Relaxed surfaces of CoTa3S6 (P6322)

Miller indices refer to the conventional cell with roughly a = 5.7 Å, c = 11.9 Å. A slab's termination, or an adsorbate's site, needn't be the most stable one. Unless it was free, the lattice is the bulk crystal's, which may come from another functional.

A (0001) slab (4 Co, 24 S and 12 Ta atoms), relaxed in RPBE:
40
Lattice="5.8219 0 0 0 10.0801 0 0 0 27.107" pbc="T T F"
Co 0.024 6.723 7.884
S 3.888 0.015 8.95
S 3.873 3.351 8.948
S 0.995 5.011 8.943
S 3.868 6.714 8.93
S 0.982 8.443 8.939
S 0.967 1.674 8.961
Ta 5.803 0.012 10.54
Ta 2.908 1.677 10.535
Ta 5.796 3.344 10.51
Ta 2.943 5.034 10.536
Ta 2.939 8.411 10.506
Ta 0.011 6.72 10.584
S 0.966 1.686 12.099
S 3.883 3.355 12.104
S 0.983 5.016 12.084
S 3.881 6.719 12.1
S 0.986 8.411 12.088
S 3.876 10.079 12.106
Co 2.907 8.403 13.546
Co 0.004 3.363 13.56
S 4.852 1.679 15.006
S 1.925 3.371 15.018
S 4.857 5.039 15
S 1.945 6.726 15.007
S 4.849 8.395 15.002
S 1.928 10.056 15.022
Ta 2.9 1.681 16.522
Ta 5.794 3.371 16.6
Ta 2.93 5.052 16.566
Ta 0.002 6.717 16.572
Ta 2.937 8.384 16.596
Ta 5.79 10.074 16.571
S 1.944 6.715 18.145
S 4.865 1.674 18.176
S 1.929 3.403 18.168
S 4.844 5.055 18.157
S 4.86 8.391 18.159
S 1.916 10.052 18.164
Co 2.887 1.684 19.222

A (0001) slab with H added as an adsorbate (8 Co, 1 H, 48 S and 24 Ta atoms, net moment 0.4 μB), relaxed in RPBE with the first 42 atoms held:
81
Lattice="5.8219 10.0801 0 -5.8219 10.0801 0 0 0 27.107" pbc="T T F"
Co 0.024 6.723 6.634
Co 0.024 16.803 6.634
S 0.967 1.674 7.711
S 0.995 5.011 7.693
S -1.954 6.714 7.68
S 3.868 6.714 7.68
S -4.84 8.443 7.689
S 0.982 8.443 7.689
S -1.934 10.095 7.7
S 3.888 10.095 7.7
S 0.967 11.754 7.711
S -1.949 13.431 7.698
S 3.873 13.431 7.698
S 0.995 15.091 7.693
Ta -0.026 3.344 9.26
Ta -2.879 5.034 9.286
Ta 0.011 6.72 9.334
Ta -2.883 8.411 9.256
Ta 2.939 8.411 9.256
Ta -0.018 10.092 9.29
Ta 5.803 10.092 9.29
Ta -2.913 11.757 9.285
Ta 2.908 11.757 9.285
Ta -0.026 13.424 9.26
Ta -2.879 15.114 9.286
Ta 0.011 16.8 9.334
S 0.966 1.686 10.849
S 0.983 5.016 10.834
S -4.836 8.411 10.838
S 0.986 8.411 10.838
S 0.966 11.766 10.849
S 0.983 15.096 10.834
S -1.939 3.355 10.854
S -1.941 6.719 10.85
S 3.881 6.719 10.85
S -1.946 10.079 10.856
S 3.876 10.079 10.856
S -1.939 13.435 10.854
Co 0.004 3.363 12.31
Co -2.915 8.403 12.296
Co 2.907 8.403 12.296
Co 0.004 13.443 12.31
S -0.969 1.678 13.767
S 1.92 3.371 13.766
S -0.966 5.033 13.757
S -3.874 6.725 13.767
S 1.947 6.724 13.767
S -0.972 8.393 13.763
S -3.89 10.057 13.766
S 1.926 10.051 13.784
S -0.965 11.759 13.752
S 1.921 13.448 13.78
S -0.963 15.114 13.76
S -0.973 18.473 13.759
Ta -2.89 5.046 15.328
Ta 0.002 6.71 15.331
Ta -0.038 10.077 15.332
Ta 5.802 10.066 15.331
Ta -2.918 11.757 15.284
Ta 2.901 11.757 15.285
Ta -2.894 15.122 15.325
Ta 0.005 16.799 15.33
Ta -0.021 3.367 15.359
Ta -2.89 8.389 15.356
Ta 2.941 8.382 15.357
Ta -0.036 13.442 15.362
S -0.958 1.669 16.928
S -0.973 5.048 16.917
S -3.877 6.713 16.903
S 1.945 6.706 16.902
S -0.961 8.385 16.912
S -3.889 10.084 16.903
S 1.913 10.053 16.92
S -0.998 11.75 16.922
S -3.872 13.44 16.906
S 1.925 13.472 16.925
S -0.977 15.133 16.912
S -0.957 18.468 16.919
Co 2.89 11.759 17.995
Co -2.941 11.755 18.182
H -2.94 11.712 19.736

A (0001) slab with H added as an adsorbate (8 Co, 1 H, 48 S and 24 Ta atoms, net moment 0.7 μB), relaxed in RPBE with the first 42 atoms held:
81
Lattice="5.8219 10.0801 0 -5.8219 10.0801 0 0 0 27.107" pbc="T T F"
Co 0.024 6.723 6.634
Co 0.024 16.803 6.634
S 0.967 1.674 7.711
S 0.995 5.011 7.693
S -1.954 6.714 7.68
S 3.868 6.714 7.68
S -4.84 8.443 7.689
S 0.982 8.443 7.689
S -1.934 10.095 7.7
S 3.888 10.095 7.7
S 0.967 11.754 7.711
S -1.949 13.431 7.698
S 3.873 13.431 7.698
S 0.995 15.091 7.693
Ta -0.026 3.344 9.26
Ta -2.879 5.034 9.286
Ta 0.011 6.72 9.334
Ta -2.883 8.411 9.256
Ta 2.939 8.411 9.256
Ta -0.018 10.092 9.29
Ta 5.803 10.092 9.29
Ta -2.913 11.757 9.285
Ta 2.908 11.757 9.285
Ta -0.026 13.424 9.26
Ta -2.879 15.114 9.286
Ta 0.011 16.8 9.334
S 0.966 1.686 10.849
S 0.983 5.016 10.834
S -4.836 8.411 10.838
S 0.986 8.411 10.838
S 0.966 11.766 10.849
S 0.983 15.096 10.834
S -1.939 3.355 10.854
S -1.941 6.719 10.85
S 3.881 6.719 10.85
S -1.946 10.079 10.856
S 3.876 10.079 10.856
S -1.939 13.435 10.854
Co 0.004 3.363 12.31
Co -2.915 8.403 12.296
Co 2.907 8.403 12.296
Co 0.004 13.443 12.31
S -0.968 1.681 13.764
S 1.919 3.375 13.764
S -0.967 5.039 13.755
S -3.877 6.724 13.763
S 1.946 6.731 13.765
S -0.971 8.397 13.758
S 4.849 8.396 13.76
S -3.896 10.052 13.765
S 1.926 10.056 13.782
S -0.971 11.759 13.753
S 1.92 13.45 13.778
S -0.962 15.118 13.757
Ta -2.891 5.049 15.325
Ta 0 6.712 15.33
Ta -0.042 10.083 15.33
Ta 5.792 10.071 15.333
Ta -2.916 11.76 15.272
Ta 2.9 11.761 15.281
Ta -2.889 15.132 15.323
Ta 0.004 16.802 15.331
Ta -0.028 3.372 15.359
Ta -2.883 8.388 15.352
Ta 2.94 8.388 15.356
Ta -0.037 13.444 15.358
S -0.956 1.675 16.928
S 1.949 3.379 16.894
S -0.977 5.054 16.918
S -3.876 6.715 16.9
S 1.944 6.715 16.9
S -0.96 8.391 16.914
S -3.886 10.075 16.893
S 1.91 10.057 16.921
S -0.997 11.756 16.936
S 1.923 13.479 16.924
S -0.975 15.136 16.912
S -0.961 18.472 16.921
Co -3.024 11.763 18.037
Co 2.891 11.764 17.985
H -4.167 11.77 19.009

A (0001) slab with H added as an adsorbate (8 Co, 1 H, 48 S and 24 Ta atoms, net moment 1.5 μB), relaxed in RPBE with the first 42 atoms held:
81
Lattice="5.8219 10.0801 0 -5.8219 10.0801 0 0 0 27.107" pbc="T T F"
Co 0.024 6.723 6.634
Co 0.024 16.803 6.634
S 0.967 1.674 7.711
S 0.995 5.011 7.693
S -1.954 6.714 7.68
S 3.868 6.714 7.68
S -4.84 8.443 7.689
S 0.982 8.443 7.689
S -1.934 10.095 7.7
S 3.888 10.095 7.7
S 0.967 11.754 7.711
S -1.949 13.431 7.698
S 3.873 13.431 7.698
S 0.995 15.091 7.693
Ta -0.026 3.344 9.26
Ta -2.879 5.034 9.286
Ta 0.011 6.72 9.334
Ta -2.883 8.411 9.256
Ta 2.939 8.411 9.256
Ta -0.018 10.092 9.29
Ta 5.803 10.092 9.29
Ta -2.913 11.757 9.285
Ta 2.908 11.757 9.285
Ta -0.026 13.424 9.26
Ta -2.879 15.114 9.286
Ta 0.011 16.8 9.334
S 0.966 1.686 10.849
S 0.983 5.016 10.834
S -4.836 8.411 10.838
S 0.986 8.411 10.838
S 0.966 11.766 10.849
S 0.983 15.096 10.834
S -1.939 3.355 10.854
S -1.941 6.719 10.85
S 3.881 6.719 10.85
S -1.946 10.079 10.856
S 3.876 10.079 10.856
S -1.939 13.435 10.854
Co 0.004 3.363 12.31
Co -2.915 8.403 12.296
Co 2.907 8.403 12.296
Co 0.004 13.443 12.31
S 1.942 6.72 13.736
S -0.98 8.387 13.748
S -3.906 10.06 13.733
S 1.936 13.424 13.741
S -0.96 15.119 13.742
S 1.926 3.365 13.755
S -0.969 5.025 13.755
S -3.878 6.721 13.756
S 4.827 8.417 13.842
S 4.834 11.746 13.835
S -0.963 11.755 13.754
S 1.954 10.058 13.851
Ta 0.017 6.709 15.312
Ta -2.905 8.406 15.341
Ta -0.044 10.054 15.323
Ta -2.918 11.737 15.259
Ta 0.002 13.45 15.339
Ta -2.885 15.14 15.305
Ta 2.9 15.091 15.31
Ta 0.009 16.786 15.322
Ta -0.009 3.367 15.355
Ta 2.871 8.318 15.414
Ta -5.764 10.09 15.39
Ta 2.859 11.823 15.39
S -0.987 5.068 16.885
S -3.861 6.694 16.878
S 1.916 6.667 16.928
S -0.984 8.363 16.895
S -3.86 10.064 16.941
S -0.997 11.765 16.903
S -3.847 13.459 16.872
S 1.917 13.476 16.933
S -0.971 15.108 16.893
S 1.735 10.062 17.045
S -0.882 1.846 17.062
Co 3.868 10.093 17.071
S -0.883 18.315 17.053
Co -2.992 11.784 18.028
H -4.147 11.799 18.979

A (0001) slab with OH added as an adsorbate (8 Co, 1 H, 1 O, 48 S and 24 Ta atoms, net moment 0.4 μB), relaxed in RPBE with the first 42 atoms held:
82
Lattice="5.8219 10.0801 0 -5.8219 10.0801 0 0 0 27.107" pbc="T T F"
Co 0.024 6.723 6.634
Co 0.024 16.803 6.634
S 0.967 1.674 7.711
S 0.995 5.011 7.693
S -1.954 6.714 7.68
S 3.868 6.714 7.68
S -4.84 8.443 7.689
S 0.982 8.443 7.689
S -1.934 10.095 7.7
S 3.888 10.095 7.7
S 0.967 11.754 7.711
S -1.949 13.431 7.698
S 3.873 13.431 7.698
S 0.995 15.091 7.693
Ta -0.026 3.344 9.26
Ta -2.879 5.034 9.286
Ta 0.011 6.72 9.334
Ta -2.883 8.411 9.256
Ta 2.939 8.411 9.256
Ta -0.018 10.092 9.29
Ta 5.803 10.092 9.29
Ta -2.913 11.757 9.285
Ta 2.908 11.757 9.285
Ta -0.026 13.424 9.26
Ta -2.879 15.114 9.286
Ta 0.011 16.8 9.334
S 0.966 1.686 10.849
S 0.983 5.016 10.834
S -4.836 8.411 10.838
S 0.986 8.411 10.838
S 0.966 11.766 10.849
S 0.983 15.096 10.834
S -1.939 3.355 10.854
S -1.941 6.719 10.85
S 3.881 6.719 10.85
S -1.946 10.079 10.856
S 3.876 10.079 10.856
S -1.939 13.435 10.854
Co 0.004 3.363 12.31
Co -2.915 8.403 12.296
Co 2.907 8.403 12.296
Co 0.004 13.443 12.31
S -0.969 1.676 13.763
S 1.922 3.366 13.767
S -0.966 5.032 13.754
S -3.874 6.725 13.765
S 1.949 6.721 13.765
S -0.97 8.39 13.758
S 1.928 10.049 13.781
S -3.889 10.057 13.771
S -0.967 11.757 13.751
S 1.92 13.447 13.778
S -0.963 15.113 13.758
S -0.971 18.472 13.757
Ta -2.89 5.046 15.324
Ta 0.003 6.71 15.328
Ta -0.038 10.073 15.327
Ta 5.799 10.068 15.328
Ta -2.913 11.756 15.289
Ta 2.903 11.755 15.281
Ta -2.892 15.119 15.321
Ta 0.005 16.795 15.328
Ta -0.022 3.366 15.355
Ta -2.883 8.388 15.353
Ta 2.943 8.38 15.355
Ta -0.037 13.439 15.359
S -0.958 1.669 16.925
S 1.942 3.362 16.905
S -0.973 5.048 16.913
S -3.876 6.714 16.9
S 1.946 6.704 16.899
S -0.958 8.384 16.911
S -3.887 10.083 16.901
S 1.913 10.052 16.917
S -0.989 11.746 16.924
S 1.926 13.47 16.922
S -0.977 15.131 16.912
S -0.954 18.468 16.916
Co 2.892 11.756 17.992
Co -2.933 11.767 18.176
O -3.084 11.633 19.964
H -2.786 12.393 20.493
